Relaxed structures from a DFT study of an adlayer of SiF on Mo(321)

They can include metastable forms and reference structures, such as a clean host or a free molecule. Learned potentials proposed many of the starting structures, and made any amorphous part.

A slab (F8Mo66Si8), relaxed in rev-vdW-DF2 with the first 30 atoms held:
82
Lattice="9.9571 0 0 -1.9914 11.1768 0 0 0 25" pbc="T T F"
Mo 0 0 6
Mo 7.966 1.863 6
Mo 5.974 3.726 6
Mo 3.983 5.588 6
Mo 1.991 7.451 6
Mo 0 9.314 6
Mo 2.987 0.532 6.841
Mo 0.996 2.395 6.841
Mo 8.961 4.258 6.841
Mo 6.97 6.121 6.841
Mo 4.978 7.983 6.841
Mo 2.987 9.846 6.841
Mo 5.974 1.065 7.683
Mo 3.983 2.927 7.683
Mo 1.991 4.79 7.683
Mo 0 6.653 7.683
Mo 7.966 8.516 7.683
Mo 5.974 10.379 7.683
Mo 8.961 1.597 8.525
Mo 6.97 3.46 8.525
Mo 4.978 5.322 8.525
Mo 2.987 7.185 8.525
Mo 0.996 9.048 8.525
Mo -0.996 10.911 8.525
Mo 3.983 0.266 9.366
Mo 1.991 2.129 9.366
Mo 0 3.992 9.366
Mo 7.966 5.854 9.366
Mo 5.974 7.717 9.366
Mo 3.983 9.58 9.366
Mo 6.954 0.801 10.189
Mo 4.975 2.676 10.203
Mo 2.996 4.526 10.233
Mo 1.009 6.365 10.205
Mo -0.991 8.236 10.189
Mo 6.968 10.11 10.175
Mo 0.034 1.333 11.031
Mo 2.024 8.778 11.034
Mo 8.001 3.187 11.062
Mo 6.009 5.075 11.096
Mo 4.013 6.919 11.063
Mo 0.037 10.652 11.063
Mo 3.022 1.813 11.908
Mo 1.032 3.663 11.923
Mo -0.961 5.526 11.93
Mo 7.002 7.444 11.879
Mo 5.011 9.283 11.888
Mo 3.01 11.138 11.888
Mo 7.946 0.505 12.631
Mo 0.044 8.014 12.598
Mo 8.003 9.846 12.616
Mo 5.992 2.432 12.662
Mo 4.003 4.243 12.804
Mo 1.987 6.113 12.774
Mo 0.852 0.986 13.641
Mo 8.905 2.881 13.629
Mo 7.014 4.808 13.607
Mo 4.982 6.644 13.627
Mo 2.961 8.543 13.588
Mo 0.996 10.394 13.709
Mo 4.098 1.591 14.244
Mo 1.919 3.362 14.302
Mo 0.045 5.297 14.294
Mo 8.119 7.229 14.255
Mo 6.139 9.155 14.369
Mo 4.127 10.99 14.375
Si 3.206 5.45 15.02
Si 0.905 7.842 15.021
Si 6.758 2.321 15.084
Si -1.133 9.623 15.063
Si 8.586 0.617 15.214
Si 2.258 1.06 15.732
Si 6.284 6.709 15.75
Si 4.184 8.514 15.707
F 6.366 2.999 16.509
F 3.185 5.625 16.626
F 1.046 7.744 16.63
F -1.144 9.761 16.679
F 8.9 0.717 16.802
F 1.983 0.978 17.302
F 6.046 6.284 17.274
F 3.817 8.371 17.255

A slab (F10Mo66Si10), relaxed in rev-vdW-DF2 with the first 30 atoms held:
86
Lattice="9.9571 0 0 -1.9914 11.1768 0 0 0 25" pbc="T T F"
Mo 0 0 6
Mo 7.966 1.863 6
Mo 5.974 3.726 6
Mo 3.983 5.588 6
Mo 1.991 7.451 6
Mo 0 9.314 6
Mo 2.987 0.532 6.841
Mo 0.996 2.395 6.841
Mo 8.961 4.258 6.841
Mo 6.97 6.121 6.841
Mo 4.978 7.983 6.841
Mo 2.987 9.846 6.841
Mo 5.974 1.065 7.683
Mo 3.983 2.927 7.683
Mo 1.991 4.79 7.683
Mo 0 6.653 7.683
Mo 7.966 8.516 7.683
Mo 5.974 10.379 7.683
Mo 8.961 1.597 8.525
Mo 6.97 3.46 8.525
Mo 4.978 5.322 8.525
Mo 2.987 7.185 8.525
Mo 0.996 9.048 8.525
Mo -0.996 10.911 8.525
Mo 3.983 0.266 9.366
Mo 1.991 2.129 9.366
Mo 0 3.992 9.366
Mo 7.966 5.854 9.366
Mo 5.974 7.717 9.366
Mo 3.983 9.58 9.366
Mo 6.965 0.787 10.192
Mo 4.971 2.652 10.185
Mo 2.982 4.518 10.196
Mo 0.993 6.382 10.197
Mo -0.998 8.243 10.194
Mo 6.97 10.113 10.188
Mo 8.008 3.195 11.044
Mo 6.004 5.061 11.031
Mo 0.035 1.345 11.06
Mo 4.024 6.922 11.07
Mo 2.023 8.782 11.05
Mo 0.042 10.649 11.092
Mo 3.015 1.826 11.894
Mo 1.012 3.675 11.926
Mo -0.973 5.528 11.891
Mo 6.996 7.396 11.903
Mo 5.005 9.27 11.877
Mo 3.01 11.12 11.911
Mo 6.021 2.407 12.607
Mo 4.015 4.266 12.63
Mo 2.012 6.108 12.633
Mo 7.995 9.852 12.603
Mo 7.959 0.521 12.658
Mo -0.004 7.969 12.666
Mo 6.943 4.784 13.634
Mo 2.932 8.494 13.638
Mo 0.937 1.006 13.703
Mo 8.904 2.852 13.713
Mo 4.975 6.633 13.691
Mo 0.974 10.355 13.707
Mo 4.18 1.639 14.273
Mo 8.052 7.25 14.328
Mo 6.126 9.08 14.274
Mo 2.1 3.469 14.368
Mo 0.12 5.409 14.383
Mo 4.048 10.9 14.351
Si 8.702 0.319 15.142
Si 6.721 2.173 15.107
Si 4.836 4.106 15.084
Si 2.777 5.924 15.06
Si 0.828 7.845 15.138
Si -1.292 9.712 15.12
Si 4.296 8.491 15.737
Si 2.394 1.149 15.793
Si 8.115 4.963 15.798
Si 0.207 3.261 15.883
F 8.799 0.542 16.742
F 6.826 2.396 16.712
F 4.885 4.367 16.678
F 2.818 6.072 16.675
F 0.94 8.149 16.72
F -1.157 9.808 16.73
F 2.139 0.918 17.349
F 7.693 4.972 17.334
F 3.992 8.441 17.3
F -0.007 2.939 17.431

A slab (F10Mo66Si10), relaxed in rev-vdW-DF2 with the first 30 atoms held:
86
Lattice="9.9571 0 0 -1.9914 11.1768 0 0 0 25" pbc="T T F"
Mo 0 0 6
Mo 7.966 1.863 6
Mo 5.974 3.726 6
Mo 3.983 5.588 6
Mo 1.991 7.451 6
Mo 0 9.314 6
Mo 2.987 0.532 6.841
Mo 0.996 2.395 6.841
Mo 8.961 4.258 6.841
Mo 6.97 6.121 6.841
Mo 4.978 7.983 6.841
Mo 2.987 9.846 6.841
Mo 5.974 1.065 7.683
Mo 3.983 2.927 7.683
Mo 1.991 4.79 7.683
Mo 0 6.653 7.683
Mo 7.966 8.516 7.683
Mo 5.974 10.379 7.683
Mo 8.961 1.597 8.525
Mo 6.97 3.46 8.525
Mo 4.978 5.322 8.525
Mo 2.987 7.185 8.525
Mo 0.996 9.048 8.525
Mo -0.996 10.911 8.525
Mo 3.983 0.266 9.366
Mo 1.991 2.129 9.366
Mo 0 3.992 9.366
Mo 7.966 5.854 9.366
Mo 5.974 7.717 9.366
Mo 3.983 9.58 9.366
Mo 6.96 0.802 10.199
Mo 4.977 2.67 10.206
Mo 2.998 4.517 10.217
Mo 1.008 6.372 10.197
Mo -0.993 8.227 10.188
Mo 6.966 10.103 10.177
Mo 0.02 1.338 11.046
Mo 4.013 6.921 11.048
Mo 2.021 8.799 11.035
Mo 0.019 10.653 11.039
Mo 7.999 3.189 11.081
Mo 5.996 5.059 11.075
Mo 3.001 1.803 11.899
Mo 1.027 3.669 11.905
Mo -0.976 5.539 11.906
Mo 7.001 7.436 11.875
Mo 5.007 9.289 11.9
Mo 2.997 11.142 11.89
Mo 7.986 0.508 12.61
Mo 0.039 7.992 12.608
Mo 8.01 9.822 12.623
Mo 5.968 2.386 12.69
Mo 2.059 6.146 12.684
Mo 4.013 4.235 12.81
Mo 6.973 4.794 13.598
Mo 4.995 6.653 13.613
Mo 2.98 8.512 13.619
Mo 0.863 0.991 13.665
Mo 8.899 2.908 13.725
Mo 0.969 10.339 13.674
Mo 0.161 5.35 14.246
Mo 3.983 1.605 14.331
Mo 1.966 3.42 14.275
Mo 8.129 7.2 14.37
Mo 6.153 9.119 14.396
Mo 4.115 10.962 14.4
Si 3.154 5.554 15.001
Si 0.88 7.811 15.028
Si 6.724 2.236 15.066
Si -1.152 9.621 15.092
Si 8.613 0.559 15.192
Si 2.058 1.279 15.834
Si 8.365 4.836 15.774
Si 6.185 6.669 15.762
Si 4.177 8.719 15.798
Si 2.196 10.765 15.911
F 6.198 2.762 16.513
F 3.144 5.701 16.609
F 1.052 7.787 16.637
F -1.088 9.847 16.701
F 8.82 0.663 16.797
F 8.166 4.498 17.322
F 5.889 6.307 17.291
F 3.893 8.376 17.332
F 1.67 1.272 17.379
F 1.85 10.398 17.427

A slab (F10Mo66Si10), relaxed in rev-vdW-DF2 with the first 30 atoms held:
86
Lattice="9.9571 0 0 -1.9914 11.1768 0 0 0 25" pbc="T T F"
Mo 0 0 6
Mo 7.966 1.863 6
Mo 5.974 3.726 6
Mo 3.983 5.588 6
Mo 1.991 7.451 6
Mo 0 9.314 6
Mo 2.987 0.532 6.841
Mo 0.996 2.395 6.841
Mo 8.961 4.258 6.841
Mo 6.97 6.121 6.841
Mo 4.978 7.983 6.841
Mo 2.987 9.846 6.841
Mo 5.974 1.065 7.683
Mo 3.983 2.927 7.683
Mo 1.991 4.79 7.683
Mo 0 6.653 7.683
Mo 7.966 8.516 7.683
Mo 5.974 10.379 7.683
Mo 8.961 1.597 8.525
Mo 6.97 3.46 8.525
Mo 4.978 5.322 8.525
Mo 2.987 7.185 8.525
Mo 0.996 9.048 8.525
Mo -0.996 10.911 8.525
Mo 3.983 0.266 9.366
Mo 1.991 2.129 9.366
Mo 0 3.992 9.366
Mo 7.966 5.854 9.366
Mo 5.974 7.717 9.366
Mo 3.983 9.58 9.366
Mo 6.961 0.785 10.19
Mo 4.974 2.66 10.189
Mo 2.985 4.522 10.194
Mo 0.987 6.374 10.19
Mo -1 8.248 10.189
Mo 6.968 10.11 10.194
Mo 7.997 3.192 11.041
Mo 2.023 8.781 11.041
Mo 0.036 1.34 11.052
Mo 6.016 5.074 11.085
Mo 4.019 6.929 11.052
Mo 0.042 10.662 11.085
Mo 3.012 1.825 11.893
Mo 1.014 3.669 11.897
Mo -0.972 5.534 11.912
Mo 6.995 7.413 11.893
Mo 4.997 9.258 11.897
Mo 3.011 11.122 11.912
Mo 6.023 2.418 12.606
Mo 4 4.26 12.629
Mo 0.048 8.007 12.606
Mo 7.983 9.849 12.629
Mo 7.957 0.513 12.652
Mo 1.983 6.101 12.652
Mo 0.928 1.007 13.694
Mo 8.9 2.904 13.651
Mo 6.965 4.8 13.709
Mo 4.91 6.595 13.694
Mo 2.926 8.492 13.651
Mo 0.991 10.389 13.709
Mo 4.176 1.647 14.272
Mo 8.159 7.235 14.272
Mo 2.097 3.481 14.359
Mo 0.102 5.381 14.357
Mo 6.08 9.069 14.359
Mo 4.085 10.97 14.357
Si 8.695 0.313 15.118
Si 6.773 2.285 15.129
Si 4.751 4.093 15.089
Si 2.721 5.901 15.118
Si 0.799 7.873 15.129
Si -1.224 9.682 15.089
Si 2.365 1.21 15.801
Si 0.17 3.043 15.788
Si 6.348 6.798 15.802
Si 4.153 8.632 15.788
F 8.813 0.544 16.719
F 6.887 2.529 16.725
F 4.797 4.247 16.699
F 2.839 6.132 16.719
F 0.913 8.117 16.725
F -1.177 9.836 16.699
F -0.163 3.005 17.344
F 3.82 8.593 17.344
F 2.135 0.949 17.359
F 6.118 6.538 17.359

A slab (F10Mo66Si10), relaxed in rev-vdW-DF2 with the first 30 atoms held:
86
Lattice="9.9571 0 0 -1.9914 11.1768 0 0 0 25" pbc="T T F"
Mo 0 0 6
Mo 7.966 1.863 6
Mo 5.974 3.726 6
Mo 3.983 5.588 6
Mo 1.991 7.451 6
Mo 0 9.314 6
Mo 2.987 0.532 6.841
Mo 0.996 2.395 6.841
Mo 8.961 4.258 6.841
Mo 6.97 6.121 6.841
Mo 4.978 7.983 6.841
Mo 2.987 9.846 6.841
Mo 5.974 1.065 7.683
Mo 3.983 2.927 7.683
Mo 1.991 4.79 7.683
Mo 0 6.653 7.683
Mo 7.966 8.516 7.683
Mo 5.974 10.379 7.683
Mo 8.961 1.597 8.525
Mo 6.97 3.46 8.525
Mo 4.978 5.322 8.525
Mo 2.987 7.185 8.525
Mo 0.996 9.048 8.525
Mo -0.996 10.911 8.525
Mo 3.983 0.266 9.366
Mo 1.991 2.129 9.366
Mo 0 3.992 9.366
Mo 7.966 5.854 9.366
Mo 5.974 7.717 9.366
Mo 3.983 9.58 9.366
Mo 6.982 0.799 10.235
Mo 4.992 2.641 10.202
Mo 2.993 4.505 10.18
Mo 0.994 6.379 10.175
Mo -1.009 8.246 10.191
Mo 6.959 10.119 10.213
Mo 6.008 5.058 11.045
Mo 4.008 6.933 11.034
Mo 2.022 8.791 11.04
Mo 0.022 10.633 11.034
Mo 0.039 1.339 11.097
Mo 7.991 3.192 11.07
Mo 3.005 1.802 11.914
Mo 1.032 3.722 11.861
Mo -0.968 5.56 11.898
Mo 6.987 7.416 11.893
Mo 4.991 9.264 11.923
Mo 3.008 11.125 11.886
Mo 4.032 4.274 12.593
Mo 2.045 6.121 12.614
Mo 0.024 7.956 12.6
Mo 7.968 9.844 12.681
Mo 8.011 0.498 12.812
Mo 5.983 2.388 12.767
Mo 1.037 1.097 13.581
Mo 8.981 2.923 13.619
Mo 6.956 4.764 13.643
Mo 0.921 10.328 13.624
Mo 4.968 6.614 13.665
Mo 2.9 8.42 13.684
Mo 4.008 1.636 14.321
Mo 2.172 3.509 14.275
Mo 3.971 10.9 14.314
Mo 0.175 5.395 14.369
Mo 8.123 7.24 14.404
Mo 5.986 9.03 14.355
Si 7.242 1.77 15.043
Si 4.828 4.068 15.034
Si 2.844 5.932 15.094
Si -1.195 9.699 15.053
Si 0.646 7.939 15.155
Si 0.329 2.942 15.737
Si 8.204 4.939 15.794
Si 2.043 10.645 15.828
Si 6.196 6.945 15.886
Si 4.121 8.96 15.944
F -1.541 10.385 16.482
F 7.214 1.971 16.643
F 5.059 4.004 16.635
F 2.907 6.094 16.705
F 0.877 8.02 16.765
F 0.094 2.503 17.256
F 7.952 4.611 17.337
F 1.564 10.638 17.349
F 5.84 6.596 17.401
F 3.809 8.627 17.476

A slab (F12Mo66Si12), relaxed in rev-vdW-DF2 with the first 30 atoms held:
90
Lattice="9.9571 0 0 -1.9914 11.1768 0 0 0 25" pbc="T T F"
Mo 0 0 6
Mo 7.966 1.863 6
Mo 5.974 3.726 6
Mo 3.983 5.588 6
Mo 1.991 7.451 6
Mo 0 9.314 6
Mo 2.987 0.532 6.841
Mo 0.996 2.395 6.841
Mo 8.961 4.258 6.841
Mo 6.97 6.121 6.841
Mo 4.978 7.983 6.841
Mo 2.987 9.846 6.841
Mo 5.974 1.065 7.683
Mo 3.983 2.927 7.683
Mo 1.991 4.79 7.683
Mo 0 6.653 7.683
Mo 7.966 8.516 7.683
Mo 5.974 10.379 7.683
Mo 8.961 1.597 8.525
Mo 6.97 3.46 8.525
Mo 4.978 5.322 8.525
Mo 2.987 7.185 8.525
Mo 0.996 9.048 8.525
Mo -0.996 10.911 8.525
Mo 3.983 0.266 9.366
Mo 1.991 2.129 9.366
Mo 0 3.992 9.366
Mo 7.966 5.854 9.366
Mo 5.974 7.717 9.366
Mo 3.983 9.58 9.366
Mo 6.968 0.785 10.191
Mo 4.977 2.648 10.191
Mo 2.986 4.511 10.191
Mo 0.994 6.374 10.191
Mo -0.997 8.236 10.191
Mo 6.969 10.099 10.191
Mo 0.031 1.331 11.043
Mo 7.997 3.194 11.043
Mo 6.006 5.057 11.043
Mo 4.014 6.92 11.043
Mo 2.022 8.783 11.043
Mo 0.031 10.645 11.043
Mo 3.001 1.817 11.906
Mo 1.01 3.679 11.905
Mo -0.981 5.542 11.906
Mo 6.984 7.405 11.906
Mo 4.993 9.268 11.906
Mo 3.001 11.131 11.906
Mo 8.004 0.517 12.628
Mo 6.013 2.38 12.628
Mo 4.021 4.242 12.628
Mo 2.029 6.106 12.629
Mo 0.038 7.968 12.629
Mo 8.004 9.832 12.629
Mo 0.989 0.997 13.675
Mo 8.955 2.858 13.674
Mo 6.963 4.722 13.675
Mo 4.971 6.585 13.675
Mo 2.98 8.448 13.675
Mo 0.989 10.31 13.674
Mo 4.075 1.702 14.378
Mo 2.084 3.565 14.377
Mo 0.092 5.428 14.377
Mo 8.057 7.291 14.377
Mo 6.065 9.154 14.377
Mo 4.075 11.016 14.377
Si 8.746 0.43 15.111
Si 6.757 2.292 15.11
Si 4.764 4.154 15.111
Si 2.774 6.016 15.111
Si 0.783 7.879 15.11
Si -1.207 9.742 15.11
Si 2.14 1.512 15.897
Si 0.148 3.374 15.896
Si 8.115 5.237 15.897
Si 6.123 7.1 15.897
Si 4.131 8.962 15.898
Si 2.14 10.826 15.897
F 8.818 0.583 16.72
F 6.825 2.448 16.719
F 4.834 4.31 16.72
F 2.841 6.173 16.72
F 0.851 8.036 16.719
F -1.141 9.899 16.719
F 1.836 1.224 17.436
F -0.155 3.088 17.435
F 7.813 4.95 17.436
F 5.82 6.813 17.436
F 3.829 8.675 17.437
F 1.836 10.538 17.435

A slab (F12Mo66Si12), relaxed in rev-vdW-DF2 with the first 30 atoms held:
90
Lattice="9.9571 0 0 -1.9914 11.1768 0 0 0 25" pbc="T T F"
Mo 0 0 6
Mo 7.966 1.863 6
Mo 5.974 3.726 6
Mo 3.983 5.588 6
Mo 1.991 7.451 6
Mo 0 9.314 6
Mo 2.987 0.532 6.841
Mo 0.996 2.395 6.841
Mo 8.961 4.258 6.841
Mo 6.97 6.121 6.841
Mo 4.978 7.983 6.841
Mo 2.987 9.846 6.841
Mo 5.974 1.065 7.683
Mo 3.983 2.927 7.683
Mo 1.991 4.79 7.683
Mo 0 6.653 7.683
Mo 7.966 8.516 7.683
Mo 5.974 10.379 7.683
Mo 8.961 1.597 8.525
Mo 6.97 3.46 8.525
Mo 4.978 5.322 8.525
Mo 2.987 7.185 8.525
Mo 0.996 9.048 8.525
Mo -0.996 10.911 8.525
Mo 3.983 0.266 9.366
Mo 1.991 2.129 9.366
Mo 0 3.992 9.366
Mo 7.966 5.854 9.366
Mo 5.974 7.717 9.366
Mo 3.983 9.58 9.366
Mo 6.969 0.785 10.192
Mo 4.977 2.648 10.191
Mo 2.986 4.511 10.191
Mo 0.995 6.373 10.191
Mo -0.997 8.236 10.191
Mo 6.969 10.099 10.191
Mo 0.032 1.331 11.043
Mo 7.997 3.194 11.043
Mo 6.006 5.057 11.043
Mo 4.014 6.92 11.043
Mo 2.023 8.783 11.043
Mo 0.031 10.645 11.043
Mo 3.002 1.817 11.906
Mo 1.01 3.679 11.906
Mo -0.981 5.542 11.907
Mo 6.984 7.405 11.905
Mo 4.993 9.268 11.906
Mo 3.001 11.13 11.906
Mo 8.004 0.517 12.629
Mo 6.012 2.379 12.628
Mo 4.021 4.242 12.628
Mo 2.03 6.105 12.63
Mo 0.038 7.968 12.629
Mo 8.003 9.83 12.627
Mo 0.988 0.995 13.674
Mo 8.956 2.859 13.674
Mo 6.963 4.721 13.675
Mo 4.972 6.584 13.673
Mo 2.981 8.447 13.675
Mo 0.989 10.31 13.673
Mo 4.074 1.702 14.377
Mo 2.084 3.565 14.378
Mo 0.091 5.427 14.377
Mo 8.057 7.291 14.377
Mo 6.066 9.153 14.377
Mo 4.075 11.015 14.376
Si 8.747 0.427 15.113
Si 6.756 2.292 15.11
Si 4.761 4.155 15.113
Si 2.774 6.015 15.112
Si 0.78 7.88 15.112
Si -1.211 9.744 15.111
Si 2.141 1.512 15.897
Si 0.149 3.373 15.898
Si 8.114 5.238 15.897
Si 6.124 7.099 15.896
Si 4.133 8.964 15.898
Si 2.141 10.824 15.896
F 8.817 0.587 16.722
F 6.824 2.446 16.72
F 4.834 4.311 16.723
F 2.84 6.175 16.721
F 0.85 8.037 16.722
F -1.141 9.898 16.721
F 1.837 1.221 17.435
F -0.155 3.086 17.436
F 7.81 4.949 17.436
F 5.819 6.81 17.434
F 3.83 8.676 17.437
F 1.836 10.536 17.434

A slab (F12Mo66Si12), relaxed in rev-vdW-DF2 with the first 30 atoms held:
90
Lattice="9.9571 0 0 -1.9914 11.1768 0 0 0 25" pbc="T T F"
Mo 0 0 6
Mo 7.966 1.863 6
Mo 5.974 3.726 6
Mo 3.983 5.588 6
Mo 1.991 7.451 6
Mo 0 9.314 6
Mo 2.987 0.532 6.841
Mo 0.996 2.395 6.841
Mo 8.961 4.258 6.841
Mo 6.97 6.121 6.841
Mo 4.978 7.983 6.841
Mo 2.987 9.846 6.841
Mo 5.974 1.065 7.683
Mo 3.983 2.927 7.683
Mo 1.991 4.79 7.683
Mo 0 6.653 7.683
Mo 7.966 8.516 7.683
Mo 5.974 10.379 7.683
Mo 8.961 1.597 8.525
Mo 6.97 3.46 8.525
Mo 4.978 5.322 8.525
Mo 2.987 7.185 8.525
Mo 0.996 9.048 8.525
Mo -0.996 10.911 8.525
Mo 3.983 0.266 9.366
Mo 1.991 2.129 9.366
Mo 0 3.992 9.366
Mo 7.966 5.854 9.366
Mo 5.974 7.717 9.366
Mo 3.983 9.58 9.366
Mo 6.976 0.806 10.197
Mo 4.982 2.66 10.199
Mo 2.986 4.514 10.171
Mo 0.983 6.385 10.184
Mo -1.006 8.245 10.207
Mo 6.97 10.11 10.207
Mo 6.015 5.064 11.049
Mo 4.016 6.929 11.02
Mo 0.033 1.326 11.104
Mo 7.999 3.197 11.071
Mo 2.029 8.789 11.055
Mo 0.025 10.636 11.053
Mo 3.012 1.816 11.875
Mo 1.021 3.694 11.876
Mo 8.967 5.542 11.928
Mo 6.998 7.423 11.922
Mo 5.002 9.283 11.88
Mo 3.012 11.133 11.86
Mo 4.045 4.288 12.628
Mo 2.018 6.124 12.576
Mo 0.034 7.96 12.648
Mo 7.961 0.502 12.652
Mo 5.975 2.376 12.679
Mo 7.984 9.829 12.723
Mo 4.936 6.675 13.567
Mo 2.97 8.439 13.638
Mo 1.014 10.335 13.604
Mo 1.014 1.06 13.656
Mo 8.892 2.88 13.718
Mo 6.929 4.756 13.728
Mo 2.164 3.509 14.229
Mo 4.03 1.591 14.29
Mo 0.15 5.336 14.371
Mo 4.029 10.87 14.391
Mo 8.155 7.288 14.473
Mo 6.021 9.064 14.474
Si 8.819 0.309 15.016
Si 6.745 2.035 15.122
Si 4.762 3.866 15.07
Si 2.799 5.996 15.053
Si 0.857 7.719 15.108
Si -0.955 9.659 15.067
Si 0.425 2.992 15.786
Si 5.965 6.345 15.775
Si 2.081 10.606 15.823
Si 8.229 4.906 15.852
Si 4.581 9.63 16.543
F 8.975 0.553 16.609
Si 7.024 8.205 16.586
F -0.946 10.117 16.631
F 6.855 2.332 16.71
F 4.821 4.132 16.683
F 2.908 5.988 16.668
F 0.949 8.02 16.707
F 3.753 8.43 17.219
F 0.265 2.772 17.358
F 8.039 4.69 17.425
F 1.691 10.628 17.368
F 4.978 10.506 17.818
F 7.383 8.427 18.118

A slab (F13Mo66Si13), relaxed in rev-vdW-DF2 with the first 30 atoms held:
92
Lattice="9.9571 0 0 -1.9914 11.1768 0 0 0 25" pbc="T T F"
Mo 0 0 6
Mo 7.966 1.863 6
Mo 5.974 3.726 6
Mo 3.983 5.588 6
Mo 1.991 7.451 6
Mo 0 9.314 6
Mo 2.987 0.532 6.841
Mo 0.996 2.395 6.841
Mo 8.961 4.258 6.841
Mo 6.97 6.121 6.841
Mo 4.978 7.983 6.841
Mo 2.987 9.846 6.841
Mo 5.974 1.065 7.683
Mo 3.983 2.927 7.683
Mo 1.991 4.79 7.683
Mo 0 6.653 7.683
Mo 7.966 8.516 7.683
Mo 5.974 10.379 7.683
Mo 8.961 1.597 8.525
Mo 6.97 3.46 8.525
Mo 4.978 5.322 8.525
Mo 2.987 7.185 8.525
Mo 0.996 9.048 8.525
Mo -0.996 10.911 8.525
Mo 3.983 0.266 9.366
Mo 1.991 2.129 9.366
Mo 0 3.992 9.366
Mo 7.966 5.854 9.366
Mo 5.974 7.717 9.366
Mo 3.983 9.58 9.366
Mo 6.981 0.792 10.228
Mo 4.993 2.643 10.196
Mo 2.99 4.504 10.185
Mo 0.993 6.375 10.17
Mo -1.008 8.249 10.191
Mo 6.966 10.109 10.206
Mo 6.008 5.056 11.043
Mo 4.009 6.925 11.035
Mo 2.011 8.776 11.032
Mo 0.017 10.642 11.044
Mo 0.04 1.333 11.066
Mo 7.996 3.197 11.071
Mo 3.018 1.814 11.909
Mo 1.023 3.693 11.878
Mo -0.979 5.568 11.883
Mo 6.974 7.419 11.9
Mo 4.982 9.274 11.91
Mo 2.996 11.129 11.885
Mo 4.023 4.245 12.608
Mo 2.022 6.089 12.614
Mo 0.023 7.958 12.606
Mo 8.008 0.501 12.723
Mo 6.011 2.385 12.723
Mo 7.978 9.844 12.682
Mo 1.049 1.04 13.622
Mo 8.947 2.939 13.587
Mo 4.976 6.586 13.631
Mo 2.94 8.412 13.642
Mo 6.957 4.753 13.68
Mo 0.972 10.281 13.659
Mo 4.027 1.681 14.348
Mo 2.086 3.582 14.39
Mo 0.079 5.417 14.377
Mo 8.074 7.262 14.381
Mo 6.026 9.076 14.438
Mo 3.976 10.93 14.373
Si 6.957 1.98 15.074
Si 4.754 4.134 15.062
Si 2.84 5.98 15.055
Si 0.678 7.929 15.135
Si -1.218 9.656 15.101
Si 9.394 1.337 15.459
Si 2.168 1.614 15.928
Si 8.138 5.14 15.878
Si 6.139 6.978 15.879
Si 4.016 8.78 15.853
Si 2.068 10.84 15.909
Si 5.882 10.892 16.134
Si 0.638 3.987 16.392
F 6.78 2.467 16.622
F 4.857 4.217 16.674
F 2.887 6.193 16.662
F 0.868 8.004 16.744
F -1.213 10.037 16.688
F -0.343 2.631 16.937
F 7.9 4.84 17.435
F 5.805 6.681 17.41
F 3.752 8.597 17.413
F 1.771 10.541 17.447
F 1.892 1.349 17.487
F 5.635 10.85 17.72
F 0.992 4.511 17.851

A slab (F13Mo66Si13), relaxed in rev-vdW-DF2 with the first 30 atoms held:
92
Lattice="9.9571 0 0 -1.9914 11.1768 0 0 0 25" pbc="T T F"
Mo 0 0 6
Mo 7.966 1.863 6
Mo 5.974 3.726 6
Mo 3.983 5.588 6
Mo 1.991 7.451 6
Mo 0 9.314 6
Mo 2.987 0.532 6.841
Mo 0.996 2.395 6.841
Mo 8.961 4.258 6.841
Mo 6.97 6.121 6.841
Mo 4.978 7.983 6.841
Mo 2.987 9.846 6.841
Mo 5.974 1.065 7.683
Mo 3.983 2.927 7.683
Mo 1.991 4.79 7.683
Mo 0 6.653 7.683
Mo 7.966 8.516 7.683
Mo 5.974 10.379 7.683
Mo 8.961 1.597 8.525
Mo 6.97 3.46 8.525
Mo 4.978 5.322 8.525
Mo 2.987 7.185 8.525
Mo 0.996 9.048 8.525
Mo -0.996 10.911 8.525
Mo 3.983 0.266 9.366
Mo 1.991 2.129 9.366
Mo 0 3.992 9.366
Mo 7.966 5.854 9.366
Mo 5.974 7.717 9.366
Mo 3.983 9.58 9.366
Mo 6.977 0.787 10.191
Mo 4.979 2.662 10.199
Mo 2.988 4.511 10.183
Mo 0.992 6.385 10.181
Mo -0.996 8.242 10.189
Mo 6.968 10.101 10.202
Mo 0.032 1.328 11.048
Mo 7.998 3.188 11.046
Mo 5.999 5.059 11.045
Mo 4.031 6.912 11.046
Mo 0.034 10.641 11.044
Mo 2.044 8.784 11.074
Mo 3.006 1.826 11.897
Mo 1.008 3.682 11.897
Mo 8.963 5.548 11.894
Mo 6.977 7.416 11.929
Mo 5.009 9.274 11.919
Mo 3.013 11.154 11.887
Mo 6.001 2.38 12.626
Mo 2.012 6.106 12.581
Mo 0.034 7.958 12.623
Mo 8.001 0.508 12.664
Mo 4.008 4.252 12.667
Mo 8.01 9.821 12.65
Mo 1.024 1.005 13.64
Mo 2.991 8.45 13.629
Mo 1.026 10.287 13.641
Mo 8.938 2.871 13.661
Mo 6.962 4.746 13.653
Mo 4.947 6.622 13.662
Mo 4.058 1.683 14.371
Mo 2.026 3.563 14.356
Mo 0.061 5.426 14.367
Mo 4.039 10.977 14.367
Mo 8.1 7.339 14.453
Mo 6.073 9.146 14.488
Si 8.895 0.381 15.075
Si 6.769 2.228 15.099
Si 4.877 4.026 15.071
Si 2.619 6.016 15.058
Si 0.778 7.839 15.117
Si -1.1 9.767 15.092
Si 2.145 1.566 15.907
Si 0.099 3.414 15.901
Si 8.002 5.257 15.879
Si 2.141 10.78 15.875
Si 5.083 7.173 16.044
Si 4.651 9.841 16.468
Si 7.141 7.85 16.644
F 8.941 0.685 16.669
F 6.866 2.393 16.71
F 4.821 4.328 16.669
F 2.81 6.048 16.694
F 0.905 8.055 16.724
F -0.964 10.05 16.692
F 3.892 8.37 17.049
F 7.671 4.967 17.421
F 1.875 10.479 17.426
F 1.871 1.315 17.459
F -0.175 3.173 17.455
F 4.963 10.439 17.907
F 7.542 8.273 18.124
